Relaxed crystal structures

La3Cu3Bi4 (I-43d), relaxed in HSE06:
{"group": "I-43d", "cell": {"a": 10.074}, "sites": [["La", "12a", 0.375, 0, 0.25], ["Cu", "12b", 0.875, 0, 0.25], ["Bi", "16c", 0.0804, 0.0804, 0.0804]]}

La3Cu3BiSb3 (R3c), relaxed in HSE06:
{"group": "R3c", "cell": {"a": 14.067, "c": 8.553}, "sites": [["La", "18b", 0.8315, 0.0411, 0.4167], ["Cu", "18b", 0.5029, 0.8776, 0.7471], ["Sb", "18b", 0.8848, 0.2709, 0.6123], ["Bi", "6a", 0, 0, 0.1605]]}

La3Au3Bi4 (I-43d), relaxed in HSE06:
{"group": "I-43d", "cell": {"a": 10.359}, "sites": [["La", "12a", 0.375, 0, 0.25], ["Au", "12b", 0.875, 0, 0.25], ["Bi", "16c", 0.0864, 0.0864, 0.0864]]}

La3Ag3Bi4 (I-43d), relaxed in HSE06:
{"group": "I-43d", "cell": {"a": 10.393}, "sites": [["La", "12a", 0.375, 0, 0.25], ["Ag", "12b", 0.875, 0, 0.25], ["Bi", "16c", 0.0845, 0.0845, 0.0845]]}

La3Au3BiSb3 (R3c), relaxed in HSE06:
{"group": "R3c", "cell": {"a": 14.499, "c": 8.788}, "sites": [["La", "18b", 0.8316, 0.041, 0.4167], ["Au", "18b", 0.5029, 0.8776, 0.7468], ["Sb", "18b", 0.8882, 0.2779, 0.6072], ["Bi", "6a", 0, 0, 0.1716]]}

La3Au3Bi3As (R3c), relaxed in HSE06:
{"group": "R3c", "cell": {"a": 14.362, "c": 8.98}, "sites": [["La", "18b", 0.8392, 0.0426, 0.4167], ["Au", "18b", 0.4939, 0.8705, 0.7568], ["Bi", "18b", 0.8936, 0.2831, 0.6161], ["As", "6a", 0, 0, 0.1631]]}

Ba3LaBi3 (R3c), relaxed in HSE06:
{"group": "R3c", "cell": {"a": 14.973, "c": 8.85}, "sites": [["Ba", "18b", 0.8813, 0.2589, 0.621], ["La", "6a", 0, 0, 0.1326], ["Bi", "18b", 0.8445, 0.039, 0.4156]]}

La3Au3Bi2Sb2 (I213), relaxed in HSE06:
{"group": "I2_13", "cell": {"a": 10.263}, "sites": [["La", "12b", 0.3777, 0, 0.25], ["Au", "12b", 0.87, 0, 0.25], ["Bi", "8a", 0.0864, 0.0864, 0.0864], ["Sb", "8a", 0.3341, 0.3341, 0.3341]]}

La3Au3BiSb3 (C2), relaxed in HSE06:
{"group": "I2", "cell": {"a": 10.218, "b": 10.217, "c": 10.217, "beta": 90.38}, "sites": [["La", "4c", 0.1265, 0, 0.2504], ["La", "2a", 0, 0.3785, 0], ["La", "2b", 0.5, 0.126, 0], ["La", "4c", 0.7498, 0.2493, 0.3764], ["Au", "4c", 0.6226, -0.0021, 0.2517], ["Au", "2a", 0, 0.8686, 0], ["Au", "2b", 0.5, 0.6234, 0], ["Au", "4c", 0.7495, 0.2528, 0.8725], ["Bi", "4c", 0.8369, 0.0856, 0.0865], ["Sb", "4c", 0.1668, 0.9153, 0.5838], ["Sb", "4c", 0.0837, 0.3328, 0.335], ["Sb", "4c", 0.9159, 0.665, 0.8328]]}

La3Au3BiSb3 (R3m), relaxed in HSE06:
{"group": "R3m", "cell": {"a": 4.67, "c": 45.918}, "sites": [["La", "3a", 0, 0, 0], ["La", "3a", 0, 0, 0.7504], ["La", "3a", 0, 0, 0.8469], ["Bi", "3a", 0, 0, 0.377], ["Sb", "3a", 0, 0, 0.1286], ["Sb", "3a", 0, 0, 0.2185], ["Sb", "3a", 0, 0, 0.6213], ["Au", "3a", 0, 0, 0.4664], ["Au", "3a", 0, 0, 0.5593], ["Au", "3a", 0, 0, 0.2951]]}
